Relaxed structures from a DFT study of these cases:
- the reaction [C2H3O2]* + Mo(CO)6 → [C2H3O2]Mo(CO)5* + CO at a full inhibitor layer of acetic acid (bound by AcOH + OH* → C2H3O2* + H2O; 5.4 per nm²) on amorphous Al2O3 with 7.2 OH per nm²
- the reaction Mo(CO)6 → Mo(CO)5* + CO at a full inhibitor layer of acetic acid (bound by AcOH + OH* → C2H3O2* + H2O; 5.4 per nm²) on amorphous Al2O3 with 7.2 OH per nm²
- Mo(CO)6 adsorbed on a full inhibitor layer of acetic acid (bound by AcOH + OH* → C2H3O2* + H2O; 5.4 per nm²) on amorphous Al2O3 with 7.2 OH per nm²
- the reaction [C2H3O2]* + Mo(CO)6 → [C2H3O2]Mo(CO)5* + CO at a full inhibitor layer of acetic acid (bound by AcOH + OH* → C2H3O2* + H2O; 5.4 per nm²), less one molecule per cell, on amorphous Al2O3 with 7.2 OH per nm²
- Mo(CO)6 adsorbed on a full inhibitor layer of acetic acid (bound by AcOH + OH* → C2H3O2* + H2O; 5.4 per nm²), less one molecule per cell, on amorphous Al2O3 with 7.2 OH per nm²

They can include metastable forms and reference structures, such as a clean host or a free molecule. Learned potentials proposed many of the starting structures, and made any amorphous part.

A slab (Al36C10H24O66), relaxed in r2SCAN+rVV10 with the first 52 atoms held:
136
Lattice="10.3634 0 0 -0.0736 10.699 0 0 0 27.5" pbc="T T F"
H 0.559 4.656 6
H 9.607 0.713 6.199
H 5.632 10.403 6.731
O 0.467 5.129 6.829
O 9.748 10.666 6.761
H 9.216 6.821 7.071
O 5.081 10.394 7.52
H 5.85 3.325 7.611
H 1.074 0.032 7.696
O 8.667 6.339 7.703
O 9.895 2.857 7.856
O 7.309 9.059 7.923
O 7.394 1.112 8.008
O 5.21 2.731 8.013
O 2.407 3.369 8.13
Al 9.449 4.684 8.081
Al 1.776 5.05 8.104
O 2.843 6.349 8.106
Al 8.641 10.293 8.097
O 1.708 0.529 8.281
Al 1.059 2.227 8.485
Al 5.694 1.061 8.626
O 7.882 4.029 8.639
O 9.609 8.793 8.656
Al 8.473 2.212 8.85
Al 5.698 9.097 8.78
Al 8.071 7.672 8.858
O 3.776 9.044 9.201
Al 3.864 3.176 9.336
O 0.419 4.942 9.326
O 9.387 0.712 9.424
Al 3.141 7.388 9.432
O 4.031 1.361 9.509
O 6.329 7.542 9.528
Al 2.936 10.63 9.5
O 5.972 10.427 9.972
Al 6.879 4.149 10.114
O 0.801 2.328 10.245
O 5.134 4.168 10.174
Al 10.305 8.272 10.16
O 1.593 7.613 10.329
O 9.011 7.104 10.36
O 7.605 2.534 10.503
O 2.728 4.054 10.619
Al 0.226 0.58 10.739
O 4.096 6.629 10.674
Al 0.954 4.024 10.781
O 1.936 10.629 10.955
O 7.274 5.504 11.122
Al 5.875 6.843 11.183
O 9.971 9.604 11.252
Al 4.009 4.947 11.604
Al 5.892 10.172 11.639
Al 8.894 5.905 11.676
O 10.04 4.509 11.927
Al 8.073 1.853 12.104
Al 1.974 7.305 12.102
O 6.374 8.49 12.129
O 9.759 1.27 12.287
O 2.432 5.66 12.543
O 4.415 10.593 12.525
O 6.85 0.666 12.574
O 5.271 5.946 12.617
O 0.295 7.474 12.733
Al 2.564 10.403 12.673
O 4.531 3.628 12.798
Al 10.046 9.136 12.921
O 2.875 8.534 13.035
O 2.348 1.439 13.228
O 7.723 3.203 13.208
O 8.566 5.907 13.419
O 0.893 10.187 13.56
Al 3.522 2.574 13.772
Al 6.07 3.456 13.763
Al 9.465 4.289 13.789
Al 0.477 1.182 13.862
Al 6.904 8.55 13.852
O 8.689 8.586 13.931
Al 5.443 0.368 14.029
O 0.191 2.894 14.342
Al 2.105 5.392 14.261
Al 5.079 6.119 14.307
Al 9.658 6.954 14.422
O 5.129 2.033 14.51
O 0.406 5.515 14.59
H 1.533 3.323 14.675
O 2.511 3.713 14.705
O 5.485 7.792 14.651
Al 3.633 8.326 14.691
O 6.686 10.085 14.745
O 3.419 6.421 14.867
O 6.083 4.819 14.972
O 4.019 10.13 14.979
O 9.33 0.914 15.172
H 3.298 10.596 15.444
O 8.693 4.008 15.505
O 0.453 8.006 15.451
O 1.743 0.979 15.74
O 8.319 6.727 15.807
Al 8.025 10.553 15.777
Al 9.587 2.541 15.944
Al 7.519 5.15 16.021
O 2.497 8.47 16.14
C 1.332 8.011 16.347
H 8.271 7.477 16.43
C 1.63 1.636 16.8
O 8.377 9.191 16.903
O 7.097 0.807 16.97
O 0.688 2.474 17.015
O 8.517 2.427 17.507
H 3.47 0.857 17.603
O 6.766 5.086 17.631
C 7.507 1.735 17.744
H 0.111 6.907 17.73
C 1.038 7.476 17.71
C 2.62 1.463 17.911
H 1.869 6.847 18.028
C 8.897 9.54 18.079
O 9.636 10.5 18.2
H 2.951 2.444 18.254
H 0.982 8.315 18.408
O 8.717 5.473 18.644
H 2.104 0.981 18.744
H 5.836 2.606 18.673
C 7.508 5.311 18.696
C 6.699 2.004 18.97
H 8.724 7.645 19.068
C 8.454 8.69 19.23
H 7.364 8.734 19.294
H 6.329 1.071 19.39
H 7.285 2.559 19.697
H 5.835 4.805 19.964
C 6.737 5.412 19.984
H 6.43 6.455 20.108
H 8.897 9.049 20.155
H 7.373 5.148 20.826

A slab (Al36C16H24MoO72), relaxed in r2SCAN+rVV10 with the first 52 atoms held:
149
Lattice="10.3634 0 0 -0.0736 10.699 0 0 0 30" pbc="T T F"
H 0.559 4.656 6
H 9.607 0.713 6.199
H 5.632 10.403 6.731
O 0.467 5.129 6.829
O 9.748 10.666 6.761
H 9.216 6.821 7.071
O 5.081 10.394 7.52
H 5.85 3.325 7.611
H 1.074 0.032 7.696
O 8.667 6.339 7.703
O 9.895 2.857 7.856
O 7.309 9.059 7.923
O 7.394 1.112 8.008
O 5.21 2.731 8.013
O 2.407 3.369 8.13
Al 9.449 4.684 8.081
Al 1.776 5.05 8.104
O 2.843 6.349 8.106
Al 8.641 10.293 8.097
O 1.708 0.529 8.281
Al 1.059 2.227 8.485
Al 5.694 1.061 8.626
O 7.882 4.029 8.639
O 9.609 8.793 8.656
Al 8.473 2.212 8.85
Al 5.698 9.097 8.78
Al 8.071 7.672 8.858
O 3.776 9.044 9.201
Al 3.864 3.176 9.336
O 0.419 4.942 9.326
O 9.387 0.712 9.424
Al 3.141 7.388 9.432
O 4.031 1.361 9.509
O 6.329 7.542 9.528
Al 2.936 10.63 9.5
O 5.972 10.427 9.972
Al 6.879 4.149 10.114
O 0.801 2.328 10.245
O 5.134 4.168 10.174
Al 10.305 8.272 10.16
O 1.593 7.613 10.329
O 9.011 7.104 10.36
O 7.605 2.534 10.503
O 2.728 4.054 10.619
Al 0.226 0.58 10.739
O 4.096 6.629 10.674
Al 0.954 4.024 10.781
O 1.936 10.629 10.955
O 7.274 5.504 11.122
Al 5.875 6.843 11.183
O 9.971 9.604 11.252
Al 4.009 4.947 11.604
Al 5.891 10.174 11.634
Al 8.893 5.905 11.683
O 10.038 4.506 11.928
Al 8.071 1.86 12.101
Al 1.979 7.299 12.1
O 6.375 8.493 12.123
O 9.754 1.264 12.289
O 4.41 10.604 12.502
O 6.839 0.683 12.556
O 2.435 5.66 12.555
O 5.276 5.946 12.617
O 0.304 7.473 12.743
Al 2.568 10.4 12.673
O 4.532 3.629 12.793
Al 10.045 9.13 12.922
O 2.886 8.534 13.015
O 2.334 1.438 13.221
O 7.725 3.202 13.217
O 8.571 5.906 13.431
O 0.894 10.176 13.574
Al 0.473 1.176 13.844
Al 3.513 2.575 13.761
Al 6.067 3.452 13.765
Al 9.471 4.286 13.799
Al 6.911 8.553 13.841
O 8.693 8.572 13.937
Al 5.439 0.38 14.004
O 0.188 2.879 14.342
Al 2.112 5.41 14.287
Al 5.094 6.118 14.308
Al 9.675 6.952 14.44
O 5.117 2.036 14.501
O 0.405 5.506 14.591
H 1.533 3.331 14.656
O 2.508 3.719 14.692
O 5.509 7.789 14.652
Al 3.647 8.318 14.667
O 6.689 10.1 14.697
O 3.44 6.432 14.862
O 4.031 10.132 14.939
O 6.092 4.815 14.979
O 9.375 0.879 15.214
O 8.702 3.988 15.526
O 0.421 7.996 15.521
H 3.354 10.594 15.468
O 1.844 1.024 15.779
Al 7.98 10.592 15.766
O 8.355 6.699 15.852
Al 9.615 2.525 15.962
Al 7.528 5.137 16.023
O 2.5 8.536 16.074
H 8.235 7.502 16.399
C 1.283 8.346 16.363
C 1.786 1.82 16.742
O 7.027 0.953 16.824
O 8.195 9.207 16.893
O 0.752 2.539 16.988
H 3.812 1.414 17.328
O 8.578 2.369 17.537
O 1.91 5.489 17.527
O 6.767 5.069 17.643
C 7.515 1.733 17.714
C 2.956 2 17.66
H 3.216 3.06 17.684
C 0.888 8.612 17.773
H 0.518 9.639 17.845
H 0.085 7.943 18.071
C 8.241 9.412 18.211
C 1.222 5.284 18.423
H 1.741 8.51 18.439
H 6.716 7.973 18.635
H 2.674 1.706 18.671
O 8.678 5.084 18.739
O 8.705 10.42 18.7
H 5.971 2.671 18.799
C 7.441 5.099 18.755
H 8.366 7.433 18.946
C 6.738 1.911 18.972
C 7.687 8.285 19.024
H 6.238 0.983 19.238
H 7.398 2.234 19.773
H 5.581 5.207 19.83
O 0.387 1.779 19.938
C 0.221 2.91 19.905
C 6.65 5.178 20.023
Mo 0.096 4.956 20.105
H 7.614 8.58 20.067
H 6.953 6.07 20.575
C 0.125 6.927 20.595
H 6.888 4.329 20.663
C 2.503 10.337 20.779
O 0.214 8.01 20.97
C 1.773 4.818 21.101
O 2.784 4.731 21.655
C 9.425 4.645 21.835
O 2.182 10.514 21.842
O 8.901 4.476 22.84

A slab (Al36C15H24MoO71), relaxed in r2SCAN+rVV10 with the first 52 atoms held:
147
Lattice="10.3634 0 0 -0.0736 10.699 0 0 0 30" pbc="T T F"
H 0.559 4.656 6
H 9.607 0.713 6.199
H 5.632 10.403 6.731
O 0.467 5.129 6.829
O 9.748 10.666 6.761
H 9.216 6.821 7.071
O 5.081 10.394 7.52
H 5.85 3.325 7.611
H 1.074 0.032 7.696
O 8.667 6.339 7.703
O 9.895 2.857 7.856
O 7.309 9.059 7.923
O 7.394 1.112 8.008
O 5.21 2.731 8.013
O 2.407 3.369 8.13
Al 9.449 4.684 8.081
Al 1.776 5.05 8.104
O 2.843 6.349 8.106
Al 8.641 10.293 8.097
O 1.708 0.529 8.281
Al 1.059 2.227 8.485
Al 5.694 1.061 8.626
O 7.882 4.029 8.639
O 9.609 8.793 8.656
Al 8.473 2.212 8.85
Al 5.698 9.097 8.78
Al 8.071 7.672 8.858
O 3.776 9.044 9.201
Al 3.864 3.176 9.336
O 0.419 4.942 9.326
O 9.387 0.712 9.424
Al 3.141 7.388 9.432
O 4.031 1.361 9.509
O 6.329 7.542 9.528
Al 2.936 10.63 9.5
O 5.972 10.427 9.972
Al 6.879 4.149 10.114
O 0.801 2.328 10.245
O 5.134 4.168 10.174
Al 10.305 8.272 10.16
O 1.593 7.613 10.329
O 9.011 7.104 10.36
O 7.605 2.534 10.503
O 2.728 4.054 10.619
Al 0.226 0.58 10.739
O 4.096 6.629 10.674
Al 0.954 4.024 10.781
O 1.936 10.629 10.955
O 7.274 5.504 11.122
Al 5.875 6.843 11.183
O 9.971 9.604 11.252
Al 4.009 4.947 11.604
Al 5.89 10.174 11.634
Al 8.893 5.905 11.684
O 10.038 4.506 11.929
Al 8.07 1.86 12.101
Al 1.978 7.298 12.1
O 6.375 8.493 12.122
O 9.754 1.264 12.289
O 4.41 10.602 12.502
O 6.839 0.683 12.555
O 2.435 5.66 12.556
O 5.276 5.946 12.617
O 0.302 7.472 12.74
Al 2.567 10.399 12.672
O 4.532 3.63 12.794
Al 10.045 9.129 12.922
O 2.884 8.534 13.017
O 2.335 1.438 13.222
O 7.724 3.201 13.218
O 8.57 5.905 13.432
O 0.893 10.176 13.573
Al 0.472 1.176 13.843
Al 3.513 2.576 13.762
Al 6.067 3.452 13.766
Al 9.472 4.286 13.799
Al 6.91 8.553 13.84
O 8.692 8.571 13.937
Al 5.437 0.379 14.003
O 0.189 2.878 14.343
Al 2.112 5.409 14.288
Al 5.095 6.118 14.309
Al 9.675 6.95 14.439
O 5.117 2.036 14.502
O 0.405 5.505 14.589
H 1.534 3.33 14.661
O 2.509 3.718 14.694
O 5.509 7.789 14.652
Al 3.646 8.317 14.668
O 6.687 10.1 14.695
O 3.44 6.432 14.862
O 4.03 10.131 14.94
O 6.093 4.815 14.981
O 9.374 0.878 15.213
O 8.704 3.987 15.526
O 0.431 7.994 15.51
H 3.349 10.595 15.463
O 1.844 1.015 15.78
Al 7.978 10.594 15.764
O 8.36 6.699 15.854
Al 9.616 2.524 15.961
Al 7.531 5.137 16.025
O 2.504 8.534 16.083
H 8.235 7.505 16.395
C 1.286 8.34 16.361
O 7.025 0.956 16.82
C 1.78 1.801 16.751
O 8.191 9.206 16.888
O 0.751 2.529 16.991
H 3.803 1.394 17.343
O 8.579 2.368 17.535
O 1.922 5.474 17.526
O 6.777 5.071 17.649
C 7.515 1.734 17.711
C 2.935 1.949 17.693
H 3.18 3.009 17.784
C 0.877 8.597 17.77
H 0.502 9.621 17.845
H 0.075 7.922 18.057
C 8.23 9.411 18.206
C 1.232 5.273 18.422
H 1.725 8.489 18.442
H 6.703 7.974 18.629
H 2.641 1.596 18.683
O 8.693 5.082 18.739
O 8.689 10.421 18.696
H 5.981 2.686 18.798
C 7.455 5.102 18.758
H 8.353 7.431 18.937
C 6.739 1.916 18.969
C 7.675 8.284 19.017
H 6.23 0.993 19.232
H 7.402 2.228 19.771
H 5.602 5.255 19.838
C 0.225 2.902 19.912
O 0.382 1.77 19.951
C 6.669 5.187 20.028
Mo 0.111 4.951 20.107
H 7.604 8.576 20.061
H 7.005 6.056 20.597
C 0.138 6.923 20.598
H 6.877 4.318 20.652
O 0.227 8.003 20.981
C 1.788 4.815 21.103
O 2.801 4.733 21.654
C 9.439 4.642 21.837
O 8.917 4.475 22.844

A slab (Al36C16H24MoO72), relaxed in r2SCAN+rVV10 with the first 52 atoms held:
149
Lattice="10.3634 0 0 -0.0736 10.699 0 0 0 30" pbc="T T F"
H 0.559 4.656 6
H 9.607 0.713 6.199
H 5.632 10.403 6.731
O 0.467 5.129 6.829
O 9.748 10.666 6.761
H 9.216 6.821 7.071
O 5.081 10.394 7.52
H 5.85 3.325 7.611
H 1.074 0.032 7.696
O 8.667 6.339 7.703
O 9.895 2.857 7.856
O 7.309 9.059 7.923
O 7.394 1.112 8.008
O 5.21 2.731 8.013
O 2.407 3.369 8.13
Al 9.449 4.684 8.081
Al 1.776 5.05 8.104
O 2.843 6.349 8.106
Al 8.641 10.293 8.097
O 1.708 0.529 8.281
Al 1.059 2.227 8.485
Al 5.694 1.061 8.626
O 7.882 4.029 8.639
O 9.609 8.793 8.656
Al 8.473 2.212 8.85
Al 5.698 9.097 8.78
Al 8.071 7.672 8.858
O 3.776 9.044 9.201
Al 3.864 3.176 9.336
O 0.419 4.942 9.326
O 9.387 0.712 9.424
Al 3.141 7.388 9.432
O 4.031 1.361 9.509
O 6.329 7.542 9.528
Al 2.936 10.63 9.5
O 5.972 10.427 9.972
Al 6.879 4.149 10.114
O 0.801 2.328 10.245
O 5.134 4.168 10.174
Al 10.305 8.272 10.16
O 1.593 7.613 10.329
O 9.011 7.104 10.36
O 7.605 2.534 10.503
O 2.728 4.054 10.619
Al 0.226 0.58 10.739
O 4.096 6.629 10.674
Al 0.954 4.024 10.781
O 1.936 10.629 10.955
O 7.274 5.504 11.122
Al 5.875 6.843 11.183
O 9.971 9.604 11.252
Al 4.009 4.947 11.604
Al 5.889 10.166 11.633
Al 8.893 5.909 11.698
O 10.04 4.505 11.933
Al 8.065 1.854 12.095
Al 1.974 7.297 12.098
O 6.371 8.495 12.137
O 9.751 1.268 12.282
O 2.437 5.66 12.548
O 4.403 10.597 12.493
O 6.839 0.674 12.555
O 5.27 5.95 12.618
O 0.299 7.461 12.74
Al 2.562 10.39 12.672
O 4.535 3.62 12.775
Al 10.037 9.115 12.922
O 2.877 8.529 13.022
O 2.33 1.431 13.218
O 7.728 3.191 13.213
O 8.57 5.887 13.454
O 0.885 10.17 13.57
Al 3.512 2.574 13.747
Al 6.067 3.443 13.749
Al 0.468 1.173 13.817
Al 9.477 4.271 13.806
Al 6.91 8.571 13.863
O 8.683 8.552 13.925
Al 5.411 0.377 13.994
O 0.227 2.877 14.338
Al 2.12 5.408 14.273
Al 5.106 6.122 14.312
O 5.107 2.033 14.487
Al 9.666 6.944 14.47
H 1.54 3.328 14.637
O 0.416 5.498 14.595
O 2.523 3.721 14.681
O 5.508 7.796 14.667
Al 3.632 8.313 14.679
O 6.669 10.128 14.717
O 6.108 4.805 14.947
O 3.444 6.428 14.866
O 4.017 10.129 14.938
O 9.406 0.892 15.207
O 8.711 3.915 15.541
O 0.405 7.997 15.542
H 3.332 10.605 15.454
Al 8.003 0.032 15.759
O 1.929 0.997 15.809
O 8.404 6.637 15.877
Al 9.704 2.516 15.981
Al 7.54 5.084 16.008
O 2.484 8.539 16.088
C 1.252 8.423 16.366
O 7.022 1.223 16.741
H 8.553 7.067 16.747
C 1.884 1.814 16.754
O 0.855 2.546 16.982
O 8.231 9.499 16.968
H 3.849 1.301 17.443
H 3.427 3.03 17.515
O 8.764 2.268 17.621
O 6.714 5.059 17.563
C 0.859 5.407 17.582
O 1.988 5.45 17.589
H 0.463 9.889 17.632
H 5.771 10.057 17.604
C 7.59 1.843 17.713
C 3.055 2.012 17.664
H 5.468 8.311 17.668
C 0.827 8.861 17.725
C 7.522 8.766 17.789
H -0.005 8.265 18.093
C 6.085 9.123 18.061
O 8.011 7.765 18.3
H 1.667 8.843 18.413
H 2.733 1.931 18.702
H 5.876 2.517 18.751
C 7.103 5.186 18.802
C 6.821 2.019 18.974
O 8.274 4.983 19.128
H 5.923 9.148 19.14
H 5.043 5.494 19.313
H 6.574 1.035 19.378
H 7.396 2.584 19.7
C 6.027 5.555 19.771
H 6.211 6.581 20.097
O 0.726 2.437 20.173
C 0.086 3.348 20.447
O 1.422 6.928 20.366
C 0.521 6.229 20.516
H 6.08 4.925 20.659
Mo 9.384 4.974 21.091
C 8.39 6.622 21.783
C 8.053 3.739 22.022
O 7.876 7.555 22.205
O 7.377 3.05 22.644
C 0.017 4.896 22.78
O 0.604 4.844 23.77

A slab (Al36C15H24MoO71), relaxed in r2SCAN+rVV10 with the first 52 atoms held:
147
Lattice="10.3634 0 0 -0.0736 10.699 0 0 0 30" pbc="T T F"
H 0.559 4.656 6
H 9.607 0.713 6.199
H 5.632 10.403 6.731
O 0.467 5.129 6.829
O 9.748 10.666 6.761
H 9.216 6.821 7.071
O 5.081 10.394 7.52
H 5.85 3.325 7.611
H 1.074 0.032 7.696
O 8.667 6.339 7.703
O 9.895 2.857 7.856
O 7.309 9.059 7.923
O 7.394 1.112 8.008
O 5.21 2.731 8.013
O 2.407 3.369 8.13
Al 9.449 4.684 8.081
Al 1.776 5.05 8.104
O 2.843 6.349 8.106
Al 8.641 10.293 8.097
O 1.708 0.529 8.281
Al 1.059 2.227 8.485
Al 5.694 1.061 8.626
O 7.882 4.029 8.639
O 9.609 8.793 8.656
Al 8.473 2.212 8.85
Al 5.698 9.097 8.78
Al 8.071 7.672 8.858
O 3.776 9.044 9.201
Al 3.864 3.176 9.336
O 0.419 4.942 9.326
O 9.387 0.712 9.424
Al 3.141 7.388 9.432
O 4.031 1.361 9.509
O 6.329 7.542 9.528
Al 2.936 10.63 9.5
O 5.972 10.427 9.972
Al 6.879 4.149 10.114
O 0.801 2.328 10.245
O 5.134 4.168 10.174
Al 10.305 8.272 10.16
O 1.593 7.613 10.329
O 9.011 7.104 10.36
O 7.605 2.534 10.503
O 2.728 4.054 10.619
Al 0.226 0.58 10.739
O 4.096 6.629 10.674
Al 0.954 4.024 10.781
O 1.936 10.629 10.955
O 7.274 5.504 11.122
Al 5.875 6.843 11.183
O 9.971 9.604 11.252
Al 4.009 4.947 11.604
Al 5.89 10.166 11.632
Al 8.892 5.91 11.697
O 10.038 4.506 11.931
Al 8.063 1.857 12.094
Al 1.976 7.294 12.1
O 6.374 8.495 12.136
O 9.748 1.269 12.275
O 4.404 10.598 12.491
O 6.839 0.674 12.554
O 2.44 5.659 12.559
O 5.274 5.949 12.619
O 0.299 7.459 12.737
Al 2.564 10.39 12.672
O 4.538 3.618 12.773
Al 10.041 9.113 12.922
O 2.879 8.53 13.022
O 2.332 1.431 13.22
O 7.726 3.193 13.213
O 8.568 5.888 13.453
O 0.887 10.174 13.567
Al 3.515 2.575 13.746
Al 0.466 1.177 13.797
Al 6.067 3.446 13.751
Al 9.483 4.274 13.803
Al 6.915 8.572 13.861
O 8.688 8.553 13.929
Al 5.417 0.379 13.991
O 0.234 2.878 14.323
Al 2.12 5.414 14.294
Al 5.109 6.125 14.313
O 5.111 2.033 14.488
Al 9.67 6.94 14.468
H 1.553 3.332 14.633
O 0.411 5.493 14.593
O 2.531 3.724 14.68
O 5.517 7.798 14.667
Al 3.637 8.316 14.678
O 6.677 10.131 14.714
O 3.451 6.436 14.866
O 4.025 10.132 14.937
O 6.106 4.805 14.959
O 9.423 0.894 15.193
O 8.714 3.905 15.539
O 0.423 7.989 15.528
H 3.353 10.608 15.468
Al 8.019 0.036 15.743
O 1.97 1.018 15.844
O 8.409 6.63 15.878
Al 9.729 2.518 15.968
Al 7.545 5.075 16.01
O 2.493 8.546 16.087
C 1.265 8.401 16.364
O 7.038 1.225 16.737
C 1.925 1.88 16.747
H 8.554 7.069 16.742
O 0.885 2.604 16.956
O 8.246 9.507 16.959
H 4.006 1.696 17.215
O 1.898 5.641 17.531
C 3.099 2.119 17.646
O 8.807 2.228 17.61
O 6.758 5.058 17.61
H 5.486 8.297 17.616
H 5.767 10.046 17.562
C 7.627 1.824 17.707
C 0.839 8.797 17.735
H 0.592 9.863 17.705
H 3.22 3.189 17.816
C 7.531 8.774 17.77
H -0.056 8.266 18.043
C 6.086 9.115 18.021
O 8.021 7.777 18.292
C 1.196 5.422 18.415
H 1.656 8.657 18.439
H 2.899 1.65 18.613
O 8.669 4.971 18.692
C 7.449 5.165 18.712
H 6.004 2.645 18.779
C 6.873 2.014 18.977
H 5.909 9.132 19.097
H 6.497 1.051 19.324
H 7.508 2.468 19.733
H 5.654 5.723 19.742
O 0.628 1.901 19.936
C 0.385 3.022 19.906
C 6.694 5.491 19.957
Mo 0.066 5.035 20.075
H 7.178 6.337 20.443
C 10.174 7.024 20.491
H 6.742 4.649 20.651
O 10.088 8.117 20.826
C 1.722 5.11 21.116
O 2.718 5.158 21.701
C 9.405 4.631 21.794
O 8.895 4.402 22.795
